Relaxed structures from a DFT study of interstitial H in amorphous In-Ga-Zn oxide (In:Ga:Zn = 1:1:2)

They can include metastable forms and reference structures, such as a clean host or a free molecule. Learned potentials proposed many of the starting structures, and made any amorphous part.

A periodic cell (Ga18HIn18O90Zn36, charge -1), relaxed in r2SCAN:
163
Lattice="12.6079 0 0 0 12.6079 0 0 0 12.6079" pbc="T T T"
O 9.869 0.105 0.107
Zn 7.85 3.608 0.1
O 1.709 6.163 0.112
O 10.97 9.65 0.144
O 5.173 9.861 0.143
O 3.307 11.96 0.131
Zn 5.353 11.982 0.169
O 11.628 6.857 0.314
O 8.194 9.325 0.332
O 1.448 10.007 0.333
In 9.777 7.843 0.634
O 2.524 3.203 0.845
O 7.24 11.975 0.774
Zn 11.705 0.414 0.913
O 7.709 5.494 0.922
Ga 6.183 6.47 0.905
In 2.55 1.048 1.025
Ga 12.467 9.856 1.213
Zn 3.445 10.263 1.229
O 4.581 5.601 1.258
Ga 8.49 0.623 1.352
Ga 10.756 3.829 1.45
Ga 0.326 6.28 1.441
Zn 3.052 6.731 1.363
O 12.531 4.468 1.493
Zn 6.745 10.054 1.475
O 8.077 2.376 1.569
O 4.556 1.447 1.73
In 4.62 3.575 1.749
O 11.298 2.101 1.798
O 6.237 7.891 2.111
O 12.122 11.45 2.057
O 3.225 8.565 2.207
O 12.474 8.531 2.488
O 9.545 7.988 2.639
In 1.101 3.265 2.731
O 9.877 4.79 2.69
O 4.667 11.138 2.701
O 1.439 1.199 2.812
Zn 7.982 4.959 2.794
O 1.616 6.35 2.816
O 9.406 0.143 2.877
Ga 4.899 0.302 3.189
Ga 4.688 7.903 3.179
O 6.2 3.908 3.264
Zn 7.337 2.279 3.421
H 4.157 6.449 3.394
Zn 1.596 8.319 3.375
O 7.319 10.218 3.392
O 3.065 3.721 3.506
In 10.574 1.704 3.75
In 7.72 8.217 3.739
O 6.607 0.565 3.759
Ga 10.952 8.291 3.783
Ga 12.184 11.271 3.883
Zn 8.138 11.881 4.008
O 12.095 3.369 4.149
Zn 10.911 4.99 4.256
Zn 2.723 5.502 4.261
O 7.5 6.17 4.319
Zn 5.585 10.564 4.419
Ga 1.776 0.432 4.52
O 3.648 0.663 4.516
O 8.896 2.711 4.465
O 11.672 6.757 4.46
O 1.356 11.23 4.497
O 11.838 0.285 4.652
O 5.386 8.623 4.689
O 11.223 9.905 4.657
Zn 3.557 2.524 5.048
In 5.915 4.861 5.151
O 9.199 8.245 5.269
O 1.755 8.328 5.259
O 4.21 6.014 5.583
O 1.647 1.903 5.789
O 1.428 5.025 5.784
O 8.964 11.753 5.789
In 0.477 6.879 5.977
O 5.736 11.543 6.048
In 0.049 3.278 6.13
O 10.218 4.814 6.091
In 8.825 6.372 6.062
Zn 9.787 9.957 6.084
Zn 1.857 10.129 6.116
O 4.698 3.491 6.205
Zn 10.718 12.6 6.245
O 10.833 1.935 6.514
In 8.882 3.074 6.503
In 4.439 7.906 6.508
O 7.333 4.856 6.74
Zn 7.327 12.474 6.735
O 3.702 9.812 6.872
Zn 3.187 5.002 6.979
O 7.397 1.741 7.128
Ga 4.237 11.791 7.097
O 2.197 11.954 7.205
O 6.382 7.832 7.431
Zn 5.626 2.339 7.506
O 4.243 1.005 7.603
O 11.832 6.95 7.602
O 11.155 11.361 7.689
O 2.921 6.968 7.76
In 2.248 1.479 7.863
O 9.294 9.451 7.941
Zn 7.275 9.387 8.048
O 12.215 3.777 8.087
O 1.171 9.55 8.105
Zn 10.668 5.119 8.165
O 9.063 6.524 8.188
O 2.536 3.708 8.273
O 7.601 11.321 8.373
O 9.436 3.433 8.546
In 6.993 6.08 8.485
In 11.014 1.915 8.629
Zn 10.328 7.961 8.57
Zn 0.574 7.857 8.724
In 0.448 11.497 8.652
O 0.387 1.023 8.788
Ga 9.499 11.259 8.763
O 4.636 11.26 8.898
In 3.115 9.812 8.951
Zn 0.981 4.54 9.174
O 9.648 0.436 9.251
O 5.134 5.724 9.306
O 5.739 2.92 9.457
Zn 7.796 3.125 9.471
Zn 3.828 3.23 9.706
In 3.249 6.528 9.777
Zn 6.357 11.443 9.806
O 1.132 6.367 9.882
O 11.656 8.355 9.998
Zn 3.804 0.048 10.122
O 6.557 9.402 10.149
O 2.264 11.387 10.117
O 2.752 1.659 10.153
O 11.015 5.307 10.191
O 7.478 5.011 10.318
O 3.689 8.464 10.424
O 9.501 10.446 10.526
Zn 0.798 1.625 10.721
O 12.392 11.209 10.697
O 11.316 2.063 10.762
Ga 11.227 9.86 10.928
O 5.577 0.145 11.006
O 3.512 4.751 11.001
Ga 5.634 5.038 11.002
Zn 9.185 5.562 11.008
Zn 8.183 8.905 10.965
Zn 9.557 1.071 11.061
O 0.721 3.737 11.095
Zn 12.138 6.736 11.067
Zn 6.092 1.961 11.209
O 8.038 2.257 11.223
Ga 11.428 3.817 11.186
O 9.276 7.413 11.285
Ga 5.289 8.7 11.328
O 5.751 6.917 11.767
Ga 1.434 11.418 11.754
Ga 2.083 4.445 12.155
O 5.764 3.63 12.294
O 0.823 0.525 12.411
O 10.049 4.133 12.39
Zn 9.12 10.954 12.569

A periodic cell (Ga18HIn18O90Zn36, charge -1), relaxed in HSE06:
163
Lattice="12.6079 0 0 0 12.6079 0 0 0 12.6079" pbc="T T T"
O 9.864 0.129 0.106
Zn 7.801 3.585 0.115
O 1.736 6.126 0.112
O 11.009 9.671 0.133
O 5.185 9.858 0.144
Zn 5.35 11.968 0.129
O 3.312 11.972 0.153
O 11.671 6.883 0.325
O 1.466 10.033 0.343
O 8.242 9.352 0.356
In 9.835 7.887 0.65
O 2.526 3.189 0.837
O 7.226 11.982 0.769
Zn 11.712 0.428 0.91
O 7.676 5.451 0.933
Ga 6.174 6.45 0.919
In 2.554 1.052 1.032
Ga 12.49 9.896 1.217
Ga 8.475 0.618 1.348
O 4.578 5.579 1.268
Zn 3.462 10.267 1.251
Ga 0.353 6.226 1.41
Zn 3.056 6.721 1.377
Ga 10.747 3.819 1.45
O 12.53 4.437 1.495
Zn 6.77 10.068 1.469
O 8.066 2.364 1.579
O 4.537 1.463 1.76
O 11.288 2.099 1.812
In 4.604 3.57 1.765
O 6.24 7.868 2.121
O 12.121 11.475 2.065
O 3.236 8.555 2.215
O 12.472 8.614 2.52
O 9.56 7.993 2.641
In 1.079 3.24 2.737
O 9.871 4.773 2.688
O 4.641 11.144 2.73
O 1.446 1.195 2.815
Zn 7.976 4.944 2.802
O 1.592 6.365 2.807
O 9.388 0.136 2.867
Ga 4.892 0.303 3.197
Ga 4.694 7.893 3.188
O 6.177 3.888 3.287
Zn 7.33 2.264 3.434
H 4.16 6.431 3.368
Zn 1.596 8.326 3.37
O 7.307 10.194 3.394
O 3.024 3.729 3.496
In 10.554 1.69 3.74
In 7.73 8.202 3.72
O 6.6 0.549 3.756
Ga 10.975 8.313 3.765
Ga 12.167 11.277 3.889
Zn 8.13 11.866 3.999
O 12.091 3.364 4.159
Zn 10.9 4.983 4.255
Zn 2.7 5.507 4.258
O 7.487 6.163 4.314
Zn 5.574 10.546 4.425
Ga 1.786 0.429 4.522
O 3.644 0.678 4.521
O 8.9 2.697 4.468
O 11.639 6.765 4.454
O 1.329 11.246 4.521
O 11.796 0.284 4.648
O 5.368 8.611 4.7
O 11.191 9.917 4.658
Zn 3.535 2.543 5.031
In 5.902 4.862 5.153
O 9.141 8.236 5.283
O 1.701 8.327 5.26
O 4.21 6.022 5.565
O 1.634 1.896 5.795
O 1.407 5.033 5.779
O 8.951 11.748 5.787
In 0.442 6.869 5.951
O 5.712 11.552 6.042
In 0.041 3.263 6.13
O 10.183 4.818 6.082
In 8.796 6.365 6.058
Zn 9.742 9.946 6.067
Zn 1.855 10.113 6.128
O 4.683 3.492 6.193
Zn 10.707 12.592 6.253
O 10.831 1.932 6.528
In 8.884 3.061 6.498
In 4.456 7.896 6.524
O 7.311 4.868 6.739
Zn 7.318 12.464 6.736
O 3.694 9.788 6.882
Zn 3.172 5.018 6.967
O 7.385 1.743 7.081
Ga 4.229 11.783 7.102
O 2.213 11.955 7.21
Zn 5.62 2.334 7.487
O 6.378 7.831 7.456
O 11.847 6.958 7.592
O 4.241 0.991 7.661
O 11.171 11.384 7.714
O 2.958 6.952 7.765
In 2.249 1.486 7.857
O 9.309 9.459 7.943
O 12.209 3.781 8.072
Zn 7.298 9.376 8.067
O 1.183 9.561 8.133
Zn 10.645 5.106 8.162
O 9.055 6.527 8.175
O 2.526 3.706 8.254
O 7.617 11.318 8.378
O 9.431 3.422 8.53
In 6.993 6.078 8.485
Zn 10.34 7.957 8.538
In 11.017 1.911 8.626
Zn 0.573 7.862 8.724
In 0.465 11.508 8.657
O 0.396 1.026 8.777
Ga 9.513 11.266 8.766
O 4.652 11.229 8.883
In 3.12 9.816 8.958
Zn 0.978 4.546 9.161
O 9.653 0.443 9.253
O 5.15 5.739 9.324
O 5.747 2.935 9.434
Zn 7.801 3.156 9.481
Zn 3.83 3.245 9.681
In 3.261 6.533 9.775
Zn 6.361 11.421 9.802
O 1.149 6.375 9.877
Zn 3.829 0.075 10.047
O 11.65 8.353 9.994
O 2.757 1.674 10.136
O 2.295 11.4 10.116
O 11.016 5.309 10.191
O 6.583 9.388 10.175
O 7.488 5.032 10.321
O 3.708 8.463 10.412
O 9.531 10.448 10.527
Zn 0.812 1.629 10.712
O 11.322 2.075 10.742
O 12.434 11.198 10.691
Ga 11.258 9.866 10.916
O 5.578 0.147 10.98
O 3.515 4.754 10.979
Ga 5.644 5.045 11.005
Zn 8.214 8.914 11.001
Zn 9.56 1.096 11.056
O 0.726 3.741 11.087
Zn 9.191 5.561 11.053
Zn 12.136 6.74 11.056
Zn 6.091 1.965 11.17
O 8.034 2.269 11.221
Ga 11.439 3.82 11.175
O 9.282 7.406 11.346
Ga 5.297 8.692 11.333
O 5.743 6.914 11.789
Ga 1.477 11.433 11.755
Ga 2.106 4.42 12.136
O 5.743 3.625 12.273
O 0.839 0.531 12.407
O 10.075 4.132 12.387
Zn 9.168 10.968 12.562

A periodic cell (Ga18In18O90Zn36), relaxed in r2SCAN:
162
Lattice="12.6079 0 0 0 12.6079 0 0 0 12.6079" pbc="T T T"
Zn 9.196 10.874 -0.001
O 9.894 0.08 0.101
O 10.851 9.564 0.13
O 1.169 9.905 0.061
O 1.731 6.245 0.234
O 11.543 6.782 0.329
O 8.149 9.269 0.349
Zn 5.309 11.736 0.306
Zn 3.059 9.941 0.484
In 9.53 7.515 0.607
O 7.317 11.924 0.804
O 2.525 3.211 0.852
Zn 11.673 0.39 1.005
In 2.536 1.022 0.988
Ga 6.139 6.702 1.031
O 7.838 6.038 1.108
Ga 12.33 9.72 1.195
Ga 8.538 0.605 1.347
O 8.077 2.352 1.528
Ga 10.818 3.848 1.513
Ga 0.311 6.419 1.532
Zn 3.127 6.736 1.51
O 12.552 4.568 1.635
O 4.544 1.386 1.713
O 4.703 5.713 1.677
Zn 7.082 10.203 1.683
In 4.638 3.571 1.772
O 11.382 2.115 1.855
O 12.136 11.341 2.046
O 6.173 8.252 2.129
O 3.109 8.688 2.081
O 12.545 8.368 2.429
O 4.93 11.075 2.363
O 9.62 8.032 2.6
In 1.104 3.207 2.735
Zn 7.979 4.98 2.747
O 1.434 1.133 2.785
O 9.851 4.662 2.804
Ga 4.704 9.244 2.798
O 9.463 0.143 2.876
O 1.709 6.386 2.901
Ga 4.948 0.204 3.138
O 6.268 3.894 3.236
Zn 7.34 2.259 3.376
Zn 1.656 8.331 3.442
O 3.11 3.574 3.527
In 7.801 8.173 3.642
O 6.62 0.529 3.747
O 7.455 10.233 3.673
In 10.596 1.728 3.8
Ga 10.948 8.235 3.85
Ga 12.2 11.25 3.879
Zn 8.224 12.028 4.132
O 12.106 3.349 4.182
Zn 2.697 5.354 4.207
Zn 10.986 5.014 4.289
O 7.493 6.218 4.287
Ga 1.807 0.394 4.485
O 3.692 0.524 4.457
O 11.794 6.748 4.487
O 1.372 11.197 4.502
O 8.824 2.512 4.565
O 5.002 8.994 4.568
O 11.252 9.879 4.648
O 11.835 0.252 4.659
In 5.866 4.952 5.035
Zn 6.029 10.514 5.011
O 4.203 6.169 5.117
Zn 3.637 2.368 5.167
O 9.28 8.222 5.239
O 1.874 8.341 5.325
O 1.69 1.824 5.78
O 1.438 4.941 5.776
O 8.934 11.832 5.928
In 0.605 6.846 6.036
In 0.114 3.194 6.133
O 10.153 4.856 6.068
In 8.765 6.404 6.072
Zn 9.804 9.986 6.084
O 4.628 3.656 6.223
Zn 1.884 10.18 6.155
Zn 10.746 0.005 6.284
In 4.193 7.939 6.253
O 5.826 11.752 6.315
O 10.838 1.949 6.497
In 8.861 3.132 6.515
O 7.263 4.891 6.664
Zn 3.157 4.884 6.921
Zn 7.418 0.045 7.032
O 3.754 9.873 6.954
O 6.255 7.867 7.24
Ga 4.21 11.897 7.205
O 4.154 1.169 7.345
O 2.182 11.956 7.275
O 7.353 1.936 7.468
Zn 5.5 2.508 7.63
O 2.885 6.764 7.576
O 11.795 6.948 7.559
O 11.108 11.26 7.643
O 9.179 9.448 7.901
In 2.201 1.455 7.958
Zn 10.761 5.138 8.048
O 12.232 3.77 8.056
Zn 7.152 9.382 8.057
O 1.153 9.523 8.076
O 8.958 6.544 8.238
O 2.478 3.667 8.35
In 6.809 6.122 8.353
O 9.464 3.509 8.529
Zn 10.271 7.994 8.501
O 7.537 11.324 8.508
In 10.983 1.965 8.617
In 0.365 11.474 8.626
Zn 0.486 7.883 8.742
O 0.31 1.008 8.788
Ga 9.45 11.225 8.766
In 3.077 9.887 8.969
O 4.513 11.448 9.033
O 9.641 0.425 9.171
Zn 0.92 4.514 9.239
O 5.066 5.769 9.342
Zn 7.761 2.989 9.352
O 5.564 2.934 9.615
In 3.151 6.46 9.667
Zn 3.668 3.191 9.878
O 1.061 6.379 9.871
Zn 6.261 11.467 9.907
O 11.584 8.337 9.966
O 7.402 4.941 10.147
O 10.987 5.316 10.14
O 6.472 9.328 10.071
O 2.074 11.353 10.117
O 2.637 1.588 10.235
Zn 9.094 5.767 10.329
O 3.597 8.392 10.298
O 9.421 10.438 10.524
Zn 3.652 12.564 10.537
O 12.147 11.266 10.628
O 11.247 2.11 10.743
Zn 0.676 1.679 10.754
Ga 11.128 9.802 10.932
Zn 9.569 0.971 11.017
Ga 5.642 5.011 10.991
Zn 8.1 8.95 10.977
O 8.024 2.163 11.116
O 3.448 4.772 11.072
Zn 12.056 6.741 11.096
O 5.538 0.102 11.225
O 0.615 3.805 11.184
Ga 11.289 3.862 11.216
O 9.196 7.434 11.174
Ga 5.21 8.556 11.197
Zn 6.075 1.933 11.29
Ga 1.119 11.473 11.676
O 5.663 6.85 11.842
Ga 1.998 4.521 12.232
O 0.708 0.552 12.429
O 5.9 3.721 12.391
O 9.996 4.094 12.504
O 4.901 9.745 12.539
Zn 8.021 3.508 12.579
O 3.15 11.928 12.6

A periodic cell (Ga18HIn18O90Zn36, charge +1), relaxed in r2SCAN:
163
Lattice="12.6079 0 0 0 12.6079 0 0 0 12.6079" pbc="T T T"
O 9.875 0.092 0.078
Zn 7.834 3.671 0.093
O 1.624 6.219 0.109
O 5.112 9.826 0.14
O 3.298 11.972 0.122
O 10.955 9.647 0.166
Zn 5.345 11.955 0.204
O 11.567 6.839 0.27
O 8.148 9.303 0.318
O 1.492 9.979 0.407
In 9.737 7.85 0.578
O 7.258 11.953 0.746
O 2.469 3.265 0.843
Zn 11.71 0.366 0.877
O 7.712 5.564 0.91
In 2.545 1.07 1.016
Ga 6.157 6.509 0.951
Ga 12.466 9.811 1.227
Ga 8.496 0.614 1.305
Zn 2.99 6.783 1.31
Zn 3.444 10.212 1.286
Ga 10.72 3.814 1.449
O 8.107 2.374 1.504
Ga 0.249 6.394 1.498
Zn 6.696 10.025 1.459
O 4.548 1.504 1.703
O 11.403 2.109 1.725
O 12.417 4.588 1.65
O 4.584 5.775 1.674
In 4.523 3.642 1.805
O 12.132 11.41 2.063
O 6.239 7.885 2.184
O 12.49 8.401 2.432
O 3.313 8.464 2.357
O 9.543 7.874 2.612
O 4.694 11.173 2.625
In 1.041 3.246 2.693
O 9.434 0.167 2.831
O 1.402 1.183 2.784
Zn 7.991 5.078 2.76
O 1.633 6.343 2.811
O 9.74 4.349 2.883
Ga 4.895 0.337 3.144
Zn 7.222 2.316 3.215
O 6.208 3.949 3.229
Ga 4.74 7.727 3.309
O 7.35 10.258 3.332
Zn 1.607 8.279 3.422
O 3.026 3.623 3.527
O 6.621 0.586 3.696
In 10.65 1.686 3.653
In 7.745 8.279 3.735
Ga 10.914 8.258 3.788
Ga 12.2 11.268 3.891
Zn 8.177 11.871 3.949
O 12.059 3.313 4.171
Zn 10.928 4.972 4.234
Zn 2.611 5.39 4.203
O 7.523 6.218 4.306
O 11.661 6.714 4.431
Zn 5.602 10.617 4.355
Ga 1.771 0.452 4.49
O 3.643 0.659 4.466
O 1.362 11.248 4.522
O 8.76 2.311 4.591
O 4.294 6.396 4.615
O 11.232 9.885 4.618
O 11.82 0.278 4.662
O 5.517 8.699 4.675
H 8.415 1.48 4.966
In 5.894 4.98 5.044
Zn 3.576 2.457 5.19
O 9.252 8.27 5.24
O 1.679 8.347 5.298
O 1.62 1.874 5.804
O 1.398 5.002 5.773
O 8.949 11.795 5.761
O 10.125 4.802 6.045
In 0.437 6.863 5.979
O 5.717 11.596 5.991
In 0.017 3.209 6.145
In 8.807 6.428 6.069
Zn 9.826 9.988 6.095
Zn 1.862 10.142 6.126
O 4.573 3.812 6.176
Zn 10.706 0.021 6.259
In 4.511 7.955 6.397
O 10.764 1.959 6.547
In 8.837 3.172 6.607
O 7.271 4.888 6.699
Zn 7.299 12.485 6.729
Zn 3.079 4.877 6.943
O 3.73 9.818 6.852
O 7.313 1.798 6.983
Ga 4.224 11.946 7.005
O 4.168 1.239 7.204
O 2.235 11.967 7.263
O 6.422 7.819 7.374
Zn 5.601 2.48 7.499
O 3.177 6.744 7.484
O 11.767 6.964 7.585
O 11.129 11.364 7.692
In 2.22 1.468 7.916
O 9.264 9.462 7.933
Zn 7.249 9.406 8.033
O 12.166 3.793 8.074
O 1.192 9.576 8.1
Zn 10.677 5.164 8.165
O 9.042 6.508 8.189
O 2.466 3.669 8.325
O 7.573 11.343 8.356
In 6.975 6.081 8.483
O 9.392 3.473 8.621
In 10.976 1.931 8.656
Zn 0.46 7.951 8.701
Zn 10.237 7.97 8.66
In 0.415 11.49 8.693
O 0.343 1.013 8.813
Ga 9.469 11.274 8.766
O 4.606 11.513 8.826
In 3.164 9.957 8.893
O 9.597 0.458 9.248
Zn 0.923 4.545 9.182
O 5.144 5.744 9.33
O 5.698 2.916 9.459
Zn 7.751 3.182 9.552
In 3.252 6.548 9.607
O 1.157 6.422 9.749
Zn 3.786 3.256 9.755
Zn 6.319 11.526 9.774
O 11.627 8.365 10.014
O 6.477 9.447 10.121
O 2.731 1.658 10.153
O 11.025 5.341 10.193
O 2.26 11.381 10.157
Zn 3.761 0.048 10.308
O 3.691 8.48 10.266
O 7.445 5.051 10.364
O 9.475 10.463 10.526
Zn 0.755 1.625 10.741
O 12.401 11.18 10.74
O 11.276 2.087 10.779
Zn 8.107 8.957 10.941
O 3.468 4.819 10.993
Ga 5.586 5.104 11.037
Zn 9.186 5.621 10.954
Ga 11.191 9.87 10.954
O 5.572 0.172 11.062
Zn 9.509 1.087 11.062
O 0.677 3.773 11.105
Zn 12.199 6.747 11.064
Ga 11.383 3.843 11.197
O 9.231 7.477 11.196
Zn 6.037 2.007 11.274
O 7.984 2.275 11.26
Ga 5.218 8.704 11.295
O 5.605 6.92 11.846
Ga 1.451 11.388 11.804
Ga 2.035 4.507 12.14
O 0.826 0.513 12.407
O 5.698 3.727 12.353
O 10.014 4.182 12.411
Zn 9.062 10.955 12.561

A periodic cell (Ga18HIn18O90Zn36, charge +1), relaxed in HSE06:
163
Lattice="12.6079 0 0 0 12.6079 0 0 0 12.6079" pbc="T T T"
O 9.871 0.116 0.077
Zn 7.778 3.645 0.109
O 1.666 6.169 0.105
O 5.126 9.825 0.144
O 3.306 11.981 0.137
O 10.989 9.673 0.156
Zn 5.346 11.951 0.179
O 11.622 6.882 0.286
O 8.189 9.329 0.343
O 1.5 10.004 0.422
In 9.795 7.9 0.605
O 7.253 11.961 0.747
O 2.476 3.236 0.826
Zn 11.715 0.374 0.874
O 7.668 5.518 0.919
In 2.549 1.064 1.022
Ga 6.136 6.485 0.966
Ga 12.479 9.851 1.239
Ga 8.492 0.614 1.305
Zn 2.997 6.784 1.321
Zn 3.46 10.219 1.302
Ga 10.705 3.793 1.45
Ga 0.287 6.312 1.449
O 8.104 2.367 1.517
Zn 6.72 10.038 1.456
O 12.423 4.536 1.625
O 4.533 1.509 1.729
O 11.387 2.099 1.747
O 4.567 5.734 1.656
In 4.506 3.627 1.809
O 12.127 11.439 2.077
O 6.227 7.851 2.203
O 3.317 8.454 2.371
O 12.472 8.501 2.485
O 9.552 7.89 2.618
In 1.018 3.21 2.692
O 4.671 11.176 2.658
O 9.42 0.164 2.829
O 1.41 1.171 2.785
Zn 7.98 5.06 2.763
O 1.596 6.367 2.797
O 9.741 4.364 2.868
Ga 4.886 0.335 3.158
Zn 7.218 2.3 3.229
O 6.184 3.924 3.245
Ga 4.737 7.734 3.335
O 7.335 10.235 3.34
Zn 1.591 8.295 3.418
O 2.978 3.636 3.503
O 6.611 0.573 3.699
In 10.641 1.666 3.657
In 7.749 8.263 3.72
Ga 10.94 8.282 3.767
Ga 12.182 11.267 3.902
Zn 8.165 11.859 3.938
O 12.051 3.306 4.175
Zn 10.914 4.967 4.236
Zn 2.593 5.407 4.184
O 7.508 6.207 4.299
O 11.625 6.722 4.434
Zn 5.593 10.603 4.369
Ga 1.775 0.442 4.495
O 3.634 0.678 4.471
O 1.339 11.253 4.541
O 8.773 2.301 4.591
O 4.29 6.385 4.605
O 11.192 9.901 4.627
O 11.797 0.276 4.667
O 5.506 8.688 4.703
H 8.428 1.48 4.976
In 5.883 4.978 5.037
Zn 3.539 2.487 5.151
O 1.635 8.342 5.3
O 9.195 8.261 5.252
O 1.607 1.872 5.802
O 1.388 5.015 5.76
O 8.937 11.801 5.756
O 10.092 4.803 6.036
In 0.408 6.854 5.954
O 5.696 11.598 5.998
In 0.01 3.2 6.141
O 4.559 3.809 6.147
In 8.78 6.418 6.06
Zn 9.768 9.985 6.069
Zn 1.857 10.126 6.14
Zn 10.697 0.015 6.27
In 4.535 7.962 6.43
O 10.765 1.96 6.557
In 8.841 3.167 6.604
O 7.249 4.899 6.696
Zn 7.29 12.48 6.729
O 7.317 1.805 6.944
Zn 3.073 4.885 6.93
O 3.717 9.798 6.871
Ga 4.217 11.946 7.023
O 4.168 1.227 7.244
O 2.239 11.97 7.271
O 6.424 7.823 7.403
Zn 5.603 2.477 7.467
O 3.22 6.738 7.491
O 11.789 6.969 7.58
O 11.142 11.394 7.723
In 2.221 1.474 7.905
O 9.278 9.481 7.929
O 12.164 3.801 8.055
Zn 7.274 9.402 8.054
O 1.194 9.59 8.122
Zn 10.656 5.154 8.17
O 9.039 6.516 8.17
O 2.459 3.669 8.302
O 7.586 11.347 8.364
In 6.982 6.081 8.481
O 9.395 3.468 8.605
Zn 10.269 7.977 8.587
In 10.984 1.929 8.651
Zn 0.469 7.954 8.707
In 0.427 11.504 8.696
O 0.353 1.021 8.804
Ga 9.48 11.287 8.771
O 4.61 11.483 8.828
In 3.159 9.953 8.903
O 9.601 0.471 9.249
Zn 0.925 4.554 9.167
O 5.163 5.766 9.343
O 5.711 2.929 9.427
Zn 7.762 3.207 9.559
In 3.269 6.551 9.604
Zn 3.795 3.262 9.717
O 1.181 6.429 9.744
Zn 6.319 11.499 9.774
O 11.616 8.369 10.003
O 2.744 1.663 10.128
O 11.028 5.341 10.197
O 6.508 9.429 10.15
O 2.277 11.38 10.165
Zn 3.77 0.054 10.275
O 3.712 8.478 10.259
O 7.456 5.07 10.36
O 9.494 10.466 10.527
Zn 0.772 1.627 10.731
O 12.428 11.172 10.731
O 11.285 2.099 10.761
Ga 11.211 9.876 10.941
O 5.574 0.169 11.045
O 3.478 4.812 10.962
Ga 5.598 5.11 11.035
Zn 9.19 5.614 11.014
Zn 12.179 6.758 11.046
Zn 8.141 8.95 10.977
Zn 9.516 1.113 11.057
O 0.689 3.77 11.089
Zn 6.038 2.006 11.223
Ga 11.401 3.845 11.189
O 7.981 2.286 11.258
O 9.244 7.461 11.276
Ga 5.229 8.697 11.302
Ga 1.47 11.395 11.806
O 5.601 6.917 11.864
Ga 2.069 4.471 12.114
O 5.68 3.716 12.325
O 0.839 0.516 12.403
O 10.043 4.179 12.407
Zn 9.085 10.974 12.55
